Relaxed point defects in BaTi5O11 (P21/c)

Each is one defect in a periodic cell, named by the atoms that it adds and removes. Nearby atoms may have rearranged, and its site needn't be the most stable one. Unless it was free, the lattice is the bulk crystal's, which may come from another functional.

One interstitial Co atom (Ba8CoO88Ti40, charge +3), loosely relaxed in r2SCAN:
137
Lattice="-6.4271 0 7.5809 -8.662 0 -7.5859 0 -14.092 0" pbc="T T T"
Ti -9.523 -2.286 -6.42
O -8.194 -1.026 -6.251
Ti -8.202 -9.47 -6.17
Ba -9.937 -12.938 -5.857
O -7.912 -5.778 -5.881
Ti -6.628 -0.174 -5.723
Ti -6.509 -7.05 -5.486
O -10.721 -1.484 -5.024
O -9.283 -10.422 -4.799
O -9.095 -3.442 -4.761
O -7.474 -12.942 -4.645
O -7.597 -8.404 -4.514
Ti -7.581 -4.514 -4.396
O -5.949 -1.205 -4.376
Ti -6.189 -11.739 -4.176
O -6.043 -5.913 -4.03
O -4.411 -10.627 -3.864
O -11.814 -3.508 -3.765
O -4.286 -3.496 -3.75
O -10.211 -8.287 -3.588
Ti -10.037 -2.32 -3.412
Ti -8.646 -9.497 -3.286
O -10.287 -12.9 -3.21
O -8.711 -5.712 -3.139
O -8.74 -1.081 -3.047
O -7.129 -10.641 -2.867
O -6.946 -3.713 -2.836
O -5.529 -12.619 -2.612
Ti -12.717 -4.756 -2.63
Ti -5.152 -4.75 -2.58
O -11.417 -6.056 -2.476
O -3.86 -6.025 -2.508
Ti -11.239 -11.612 -2.377
Ti -3.758 -11.636 -2.35
Ba -13.173 -8.161 -2.183
Ti -9.765 -6.86 -2.14
O -11.089 -1.291 -2.095
O -3.554 -1.277 -2.078
O -9.764 -10.482 -1.972
O -2.3 -10.438 -1.966
Ba -5.598 -8.198 -2.015
Ti -9.596 -14.008 -1.85
O -9.612 -3.417 -1.857
Ti -2.122 -13.976 -1.791
O -8.396 -8.308 -1.731
Ba -6.304 -1.178 -1.73
Ti -8.161 -4.593 -1.446
O -8.039 -13.088 -1.338
Ti -6.729 -11.821 -1.191
O -13.94 -5.587 -1.235
O -6.393 -5.594 -1.234
O -4.967 -10.719 -0.984
O -12.282 -3.643 -0.977
O -4.751 -3.65 -0.976
O -12.428 -10.592 -0.833
O -3.182 -8.082 -0.807
O -10.761 -12.78 -0.734
O -3.239 -12.711 -0.681
O -9.177 -5.907 -0.654
O -10.835 -8.307 -0.628
O -1.613 -5.855 -0.628
Ti -10.801 -2.417 -0.523
Ti -3.26 -2.441 -0.543
Ti -9.352 -9.348 -0.411
Ti -1.965 -9.324 -0.417
O -9.243 -1.237 -0.23
O -1.707 -1.226 -0.212
O -7.613 -10.554 -0.049
O -0.108 -10.539 -0.039
O -15.026 -3.555 0.035
O -7.502 -3.582 0.037
O -13.418 -12.905 0.177
O -5.867 -12.862 0.198
Ti -13.205 -4.747 0.321
Ti -5.7 -4.761 0.378
Ti -11.844 -11.944 0.485
Ti -4.319 -11.651 0.52
O -13.46 -8.264 0.537
Co -11.912 -9.342 0.629
O -5.969 -8.236 0.61
O -11.885 -1.385 0.688
O -4.339 -1.383 0.667
O -11.988 -5.983 0.802
O -4.438 -5.999 0.777
O -10.398 -10.479 0.897
O -2.843 -10.429 0.947
O -10.155 -3.381 0.969
O -2.609 -3.382 0.955
O -8.699 -8.537 1.212
O -1.183 -8.475 1.189
Ti -8.372 -2.294 1.178
O -7.056 -1.027 1.299
Ti -6.946 -9.525 1.441
O -12.922 -10.565 1.737
O -6.783 -5.771 1.709
Ba -8.761 -12.956 1.762
Ti -5.454 -0.141 1.778
O -5.488 -10.699 1.862
O -5.296 -3.652 1.934
Ti -5.334 -7.151 1.987
Ba -9.537 -5.907 2.01
Ba -2.003 -5.869 2.013
O -12.846 -3.652 1.952
O -11.533 -12.858 2.073
O -4.008 -12.81 2.074
O -11.352 -8.276 2.138
Ti -11.315 -2.454 2.348
Ti -3.819 -2.477 2.333
O -3.74 -8.061 2.49
Ti -9.859 -9.363 2.646
Ti -2.438 -9.325 2.594
O -9.603 -1.46 2.563
O -8.184 -10.44 2.818
O -7.963 -3.407 2.826
O -6.337 -13.049 3.023
O -6.471 -8.43 3.116
O -4.803 -1.183 3.169
Ti -6.478 -4.6 3.25
Ti -5.078 -11.821 3.396
O -4.931 -5.822 3.575
O -3.279 -10.582 3.751
O -9.167 -8.265 3.95
Ti -8.871 -2.292 4.173
Ti -7.497 -9.502 4.331
O -9.187 -12.92 4.403
O -7.559 -5.669 4.457
O -7.63 -1.049 4.58
O -6.042 -10.665 4.753
O -5.82 -3.668 4.756
O -4.368 -12.54 5.076
Ti -8.675 -6.878 5.563
O -8.503 -3.397 5.73
O -7.267 -8.314 5.828
Ba -5.189 -1.142 5.822
Ti -7.021 -4.56 6.133
O -6.942 -13.044 6.27
Ti -5.666 -11.783 6.379

One interstitial Co atom (Ba8CoO88Ti40, charge +1, atomic moments summing to 2 μB), loosely relaxed in r2SCAN:
137
Lattice="-6.4271 0 7.5809 -8.662 0 -7.5859 0 -14.092 0" pbc="T T T"
Ti -9.498 -2.282 -6.403
O -8.173 -1.023 -6.266
Ti -8.125 -9.496 -6.154
Ba -9.911 -12.936 -5.854
O -7.894 -5.754 -5.86
Ti -6.588 -0.16 -5.757
Ti -6.462 -7.1 -5.523
O -10.708 -1.465 -5.014
O -9.278 -10.417 -4.789
O -9.079 -3.42 -4.747
O -7.472 -12.994 -4.613
O -7.557 -8.413 -4.495
O -5.927 -1.194 -4.384
Ti -7.587 -4.572 -4.327
Ti -6.207 -11.769 -4.187
O -6.043 -5.843 -4
O -11.81 -3.489 -3.751
O -10.188 -8.28 -3.592
Ti -10.01 -2.305 -3.408
Ti -8.632 -9.483 -3.27
O -10.279 -12.908 -3.198
O -8.67 -5.674 -3.102
O -8.73 -1.073 -3.019
O -7.135 -10.668 -2.854
O -6.926 -3.677 -2.815
O -5.505 -12.625 -2.59
Ti -12.697 -4.754 -2.604
Ti -5.155 -4.762 -2.598
O -11.387 -6.034 -2.49
O -3.84 -6.03 -2.505
Ti -11.273 -11.615 -2.374
Ti -3.746 -11.633 -2.358
Ba -13.174 -8.168 -2.167
O -11.084 -1.282 -2.081
O -3.541 -1.278 -2.071
O -9.789 -10.463 -1.966
O -2.27 -10.446 -1.957
Ba -5.57 -8.205 -2.039
Ti -9.796 -6.933 -2.009
Ti -9.612 -13.984 -1.823
Ti -2.098 -13.97 -1.77
O -9.612 -3.409 -1.843
O -8.337 -8.321 -1.739
Ba -6.299 -1.174 -1.731
Ti -8.155 -4.601 -1.453
O -8.034 -13.078 -1.319
Ti -6.711 -11.82 -1.197
O -13.921 -5.578 -1.223
O -6.374 -5.592 -1.221
O -4.945 -10.715 -0.985
O -12.279 -3.635 -0.957
O -4.736 -3.642 -0.961
O -12.444 -10.675 -0.936
O -10.72 -8.138 -0.771
O -3.152 -8.094 -0.806
O -10.759 -12.766 -0.712
O -3.218 -12.714 -0.679
O -9.144 -5.89 -0.609
O -1.595 -5.865 -0.622
Ti -3.243 -2.453 -0.541
Ti -10.79 -2.426 -0.526
Ti -9.36 -9.382 -0.393
Ti -1.912 -9.32 -0.403
O -9.236 -1.233 -0.214
O -1.697 -1.224 -0.204
O -7.583 -10.528 -0.062
O -0.066 -10.538 -0.04
O -15.024 -3.552 0.043
O -7.483 -3.566 0.043
O -13.391 -12.89 0.185
O -5.845 -12.864 0.196
Ti -5.679 -4.755 0.379
Ti -13.208 -4.741 0.373
Ti -11.833 -11.833 0.497
Ti -4.295 -11.644 0.523
O -13.523 -8.193 0.562
O -5.947 -8.217 0.609
Co -11.769 -9.197 0.667
O -11.871 -1.381 0.685
O -4.326 -1.378 0.67
O -11.962 -5.97 0.806
O -4.41 -5.981 0.792
O -10.28 -10.557 0.941
O -2.815 -10.442 0.946
O -10.142 -3.378 0.976
O -2.594 -3.378 0.971
O -8.693 -8.521 1.207
O -1.175 -8.49 1.207
Ti -8.36 -2.291 1.177
O -7.042 -1.022 1.296
Ti -6.932 -9.508 1.441
O -6.761 -5.763 1.719
Ba -8.766 -12.956 1.756
O -5.47 -10.69 1.841
O -12.963 -10.632 1.811
Ti -5.442 -0.131 1.763
O -5.28 -3.641 1.947
Ti -5.312 -7.149 1.999
Ba -1.974 -5.872 2.044
O -12.83 -3.642 1.961
O -11.54 -12.849 2.08
O -3.996 -12.809 2.066
Ba -9.509 -5.888 2.051
Ti -3.802 -2.464 2.343
O -11.26 -8.098 2.37
Ti -11.332 -2.475 2.353
O -3.715 -8.055 2.493
Ti -9.883 -9.359 2.605
Ti -2.4 -9.321 2.595
O -9.59 -1.461 2.572
O -8.145 -10.435 2.812
O -7.946 -3.405 2.834
O -6.343 -13.038 2.996
O -6.431 -8.423 3.115
O -4.795 -1.17 3.169
Ti -6.452 -4.586 3.255
Ti -5.089 -11.813 3.392
O -4.913 -5.817 3.588
O -10.822 -10.611 3.728
O -3.275 -10.593 3.741
O -10.694 -3.497 3.836
O -9.07 -8.275 3.98
Ti -8.864 -2.279 4.171
Ti -7.517 -9.489 4.323
O -9.17 -12.922 4.407
O -7.539 -5.667 4.465
O -7.614 -1.05 4.587
O -6.02 -10.677 4.745
O -5.807 -3.661 4.765
O -4.374 -12.601 5.025
Ti -8.658 -6.901 5.554
O -8.49 -3.397 5.738
Ba -5.178 -1.151 5.832
O -7.225 -8.32 5.852
Ti -7.012 -4.574 6.14
O -6.921 -13.055 6.274
Ti -5.622 -11.787 6.373

One interstitial Co atom (Ba8CoO88Ti40, charge +2, atomic moments summing to 2.9 μB), loosely relaxed in r2SCAN:
137
Lattice="-6.4271 0 7.5809 -8.662 0 -7.5859 0 -14.092 0" pbc="T T T"
O -8.613 -3.557 -7.542
Ti -9.523 -2.284 -6.412
O -8.193 -1.027 -6.261
Ti -8.178 -9.48 -6.172
Ba -9.932 -12.936 -5.861
O -7.926 -5.748 -5.86
Ti -6.617 -0.162 -5.754
O -6.43 -3.642 -5.619
Ti -6.536 -7.061 -5.484
O -10.726 -1.477 -5.02
O -9.291 -10.424 -4.803
O -9.105 -3.435 -4.752
O -7.483 -12.967 -4.638
O -7.586 -8.409 -4.497
Ti -7.589 -4.522 -4.357
O -5.944 -1.191 -4.387
Ti -6.213 -11.744 -4.212
O -6.073 -5.863 -4.006
O -11.824 -3.502 -3.758
O -4.295 -3.499 -3.749
O -10.205 -8.289 -3.593
Ti -10.036 -2.319 -3.408
Ti -8.651 -9.504 -3.285
O -10.296 -12.912 -3.208
O -8.709 -5.707 -3.109
O -8.745 -1.085 -3.036
O -7.136 -10.658 -2.875
O -6.954 -3.69 -2.813
O -5.521 -12.62 -2.618
Ti -12.715 -4.76 -2.616
Ti -5.166 -4.759 -2.587
O -11.414 -6.055 -2.474
O -3.862 -6.033 -2.52
Ti -11.276 -11.613 -2.384
Ti -3.763 -11.648 -2.368
Ba -13.19 -8.168 -2.183
Ti -9.785 -6.904 -2.081
O -11.095 -1.291 -2.09
O -3.552 -1.28 -2.079
O -9.779 -10.491 -1.977
O -2.291 -10.449 -1.966
Ba -5.593 -8.208 -2.04
Ti -9.612 -13.996 -1.846
Ti -2.105 -13.971 -1.783
O -9.626 -3.422 -1.849
O -8.357 -8.326 -1.746
Ba -6.307 -1.178 -1.739
Ti -8.174 -4.61 -1.444
O -8.042 -13.085 -1.341
Ti -6.718 -11.828 -1.214
O -13.942 -5.585 -1.228
O -6.395 -5.598 -1.227
O -4.957 -10.724 -0.995
O -4.754 -3.65 -0.97
O -12.292 -3.641 -0.966
O -12.451 -10.672 -0.917
O -3.178 -8.093 -0.816
O -10.761 -12.784 -0.722
O -3.234 -12.719 -0.691
O -10.755 -8.245 -0.741
O -9.177 -5.915 -0.627
O -1.618 -5.866 -0.628
Ti -10.803 -2.425 -0.524
Ti -3.26 -2.448 -0.546
Ti -9.319 -9.387 -0.415
Ti -1.95 -9.326 -0.416
O -9.245 -1.244 -0.224
O -1.711 -1.227 -0.208
O -7.587 -10.534 -0.072
O -0.087 -10.533 -0.052
O -7.508 -3.588 0.045
O -13.402 -12.901 0.179
O -5.861 -12.869 0.183
Ti -13.221 -4.743 0.345
Ti -5.701 -4.76 0.377
Ti -11.83 -11.885 0.476
Ti -4.312 -11.655 0.512
Co -11.841 -9.151 0.641
O -13.584 -8.161 0.568
O -5.963 -8.226 0.606
O -11.886 -1.385 0.682
O -4.342 -1.385 0.664
O -12 -5.981 0.814
O -4.434 -5.99 0.784
O -10.313 -10.53 0.913
O -2.838 -10.444 0.941
O -10.163 -3.383 0.975
O -2.614 -3.382 0.961
O -8.706 -8.536 1.197
O -1.208 -8.487 1.199
Ti -8.376 -2.298 1.175
O -7.056 -1.033 1.289
Ti -6.929 -9.522 1.444
Ba -8.769 -12.954 1.743
O -6.78 -5.773 1.716
O -5.482 -10.699 1.84
O -12.947 -10.59 1.755
Ti -5.457 -0.142 1.761
O -5.299 -3.65 1.94
Ti -5.333 -7.15 1.992
Ba -9.538 -5.898 2.037
Ba -2.003 -5.871 2.03
O -11.545 -12.848 2.072
O -4.013 -12.817 2.061
O -11.306 -8.159 2.293
Ti -3.82 -2.474 2.336
Ti -11.331 -2.458 2.351
O -3.737 -8.061 2.494
Ti -9.869 -9.369 2.618
Ti -2.43 -9.324 2.588
O -9.604 -1.464 2.565
O -8.164 -10.44 2.81
O -7.965 -3.412 2.832
O -6.354 -13.046 2.996
O -6.452 -8.434 3.112
O -4.811 -1.18 3.163
Ti -6.475 -4.593 3.252
Ti -5.096 -11.829 3.389
O -4.931 -5.824 3.584
O -10.831 -10.618 3.709
O -3.285 -10.598 3.739
O -9.105 -8.282 3.961
Ti -8.875 -2.286 4.173
Ti -7.518 -9.504 4.328
O -9.176 -12.925 4.397
O -7.558 -5.673 4.459
O -7.624 -1.057 4.582
O -6.035 -10.681 4.744
O -5.823 -3.671 4.762
O -4.385 -12.596 5.028
Ti -8.677 -6.895 5.55
O -8.508 -3.402 5.731
O -7.255 -8.322 5.839
Ba -5.189 -1.151 5.826
Ti -7.031 -4.573 6.137
O -6.933 -13.054 6.275
Ti -5.634 -11.785 6.372

One interstitial Co atom (Ba8CoO88Ti40, charge +4, atomic moments summing to 0.9 μB), loosely relaxed in r2SCAN:
137
Lattice="-6.4271 0 7.5809 -8.662 0 -7.5859 0 -14.092 0" pbc="T T T"
Ti -9.521 -2.283 -6.424
O -8.192 -1.027 -6.251
Ti -8.233 -9.459 -6.176
Ba -9.936 -12.947 -5.859
O -7.917 -5.773 -5.887
Ti -6.63 -0.182 -5.719
Ti -6.538 -7.02 -5.475
O -10.72 -1.484 -5.028
O -9.286 -10.42 -4.802
O -9.09 -3.436 -4.768
O -7.471 -12.933 -4.647
O -7.609 -8.402 -4.51
Ti -7.571 -4.481 -4.41
O -5.949 -1.206 -4.375
Ti -6.193 -11.736 -4.173
O -6.036 -5.918 -4.037
O -4.421 -10.621 -3.856
O -11.807 -3.511 -3.769
O -4.284 -3.49 -3.753
O -10.216 -8.289 -3.582
Ti -10.038 -2.32 -3.415
Ti -8.648 -9.501 -3.294
O -10.281 -12.894 -3.213
O -8.7 -5.702 -3.172
O -8.738 -1.078 -3.054
O -7.138 -10.637 -2.864
O -6.944 -3.708 -2.84
O -5.535 -12.619 -2.611
Ti -12.713 -4.755 -2.637
Ti -5.146 -4.74 -2.577
O -11.413 -6.064 -2.48
O -3.858 -6.016 -2.509
Ti -11.237 -11.621 -2.38
Ti -3.764 -11.643 -2.345
Ba -13.185 -8.152 -2.196
Ti -9.74 -6.832 -2.205
O -11.085 -1.289 -2.101
O -3.551 -1.273 -2.081
O -9.775 -10.476 -1.96
O -2.307 -10.435 -1.962
Ba -5.6 -8.184 -2.003
Ti -9.588 -14.015 -1.854
O -9.607 -3.416 -1.863
Ti -2.12 -13.981 -1.792
O -8.423 -8.31 -1.715
Ba -6.303 -1.185 -1.732
Ti -8.157 -4.588 -1.446
O -8.036 -13.085 -1.34
Ti -6.72 -11.834 -1.194
O -13.933 -5.589 -1.239
O -6.394 -5.588 -1.239
O -4.975 -10.719 -0.977
O -12.272 -3.648 -0.983
O -4.752 -3.645 -0.979
O -12.434 -10.598 -0.811
O -3.188 -8.074 -0.808
O -10.754 -12.789 -0.734
O -3.243 -12.705 -0.679
O -9.187 -5.918 -0.683
O -10.91 -8.409 -0.552
O -1.608 -5.855 -0.632
Ti -10.798 -2.412 -0.527
Ti -3.255 -2.439 -0.545
Ti -9.254 -9.413 -0.4
Ti -1.986 -9.317 -0.415
O -9.237 -1.238 -0.238
O -1.705 -1.223 -0.214
O -7.638 -10.555 -0.039
O -0.119 -10.534 -0.037
O -15.017 -3.555 0.033
O -7.503 -3.59 0.038
O -13.418 -12.904 0.181
O -5.871 -12.856 0.201
Ti -13.196 -4.745 0.307
Ti -5.703 -4.756 0.375
Ti -11.831 -11.976 0.484
Ti -4.317 -11.654 0.521
O -13.449 -8.274 0.536
Co -11.897 -9.334 0.637
O -5.974 -8.235 0.617
O -11.88 -1.379 0.686
O -4.336 -1.378 0.667
O -11.992 -5.997 0.802
O -4.439 -6 0.772
O -10.404 -10.488 0.905
O -2.851 -10.42 0.952
O -10.153 -3.374 0.966
O -2.605 -3.38 0.95
O -8.714 -8.54 1.208
O -1.188 -8.464 1.19
Ti -8.368 -2.292 1.178
O -7.049 -1.031 1.296
Ti -6.919 -9.513 1.479
O -12.913 -10.548 1.719
O -6.782 -5.769 1.707
Ba -8.75 -12.974 1.769
Ti -5.449 -0.149 1.78
O -5.492 -10.699 1.868
O -12.836 -3.649 1.941
O -5.294 -3.65 1.931
Ti -5.332 -7.13 1.988
Ba -9.531 -5.892 2.001
Ba -2.009 -5.856 1.995
O -11.531 -12.855 2.085
O -4.01 -12.805 2.079
O -11.384 -8.327 2.111
Ti -3.813 -2.475 2.329
Ti -11.303 -2.446 2.347
O -3.746 -8.059 2.497
Ti -2.457 -9.324 2.6
O -9.599 -1.459 2.56
Ti -9.836 -9.385 2.666
O -8.191 -10.447 2.829
O -7.961 -3.403 2.824
O -6.334 -13.052 3.032
O -6.482 -8.437 3.115
Ti -6.477 -4.589 3.246
O -4.799 -1.184 3.17
Ti -5.078 -11.83 3.402
O -4.93 -5.822 3.571
O -3.281 -10.579 3.76
O -9.188 -8.261 3.947
Ti -8.868 -2.292 4.175
O -9.191 -12.915 4.406
Ti -7.496 -9.519 4.356
O -7.555 -5.668 4.455
O -7.629 -1.043 4.578
O -6.042 -10.664 4.761
O -5.813 -3.669 4.754
O -4.366 -12.532 5.086
Ti -8.673 -6.865 5.554
O -8.498 -3.395 5.729
O -7.274 -8.316 5.825
Ba -5.186 -1.145 5.825
Ti -7.015 -4.557 6.134
O -6.945 -13.039 6.274
Ti -5.672 -11.785 6.396
